Relaxed crystal structures

PtInAs (F-43m), relaxed in r2SCAN+rVV10:
{"group": "F-43m", "cell": {"a": 6.24}, "sites": [["In", "4a", 0, 0, 0], ["As", "4b", 0.5, 0.5, 0.5], ["Pt", "4c", 0.25, 0.25, 0.25]]}

In2AsP (P3m1), relaxed in r2SCAN+rVV10:
{"group": "P3m1", "cell": {"a": 4.219, "c": 6.942}, "sites": [["As", "1b", "1/3", "2/3", 0], ["In", "1b", "1/3", "2/3", 0.3797], ["P", "1c", "2/3", "1/3", 0.4975], ["In", "1c", "2/3", "1/3", 0.8658]]}

InSnSiAs (R3m), relaxed in r2SCAN+rVV10:
{"group": "R3m", "cell": {"a": 4.269, "c": 21.005}, "sites": [["As", "3a", 0, 0, 0], ["Sn", "3a", 0, 0, 0.1251], ["Si", "3a", 0, 0, 0.498], ["In", "3a", 0, 0, 0.6219]]}
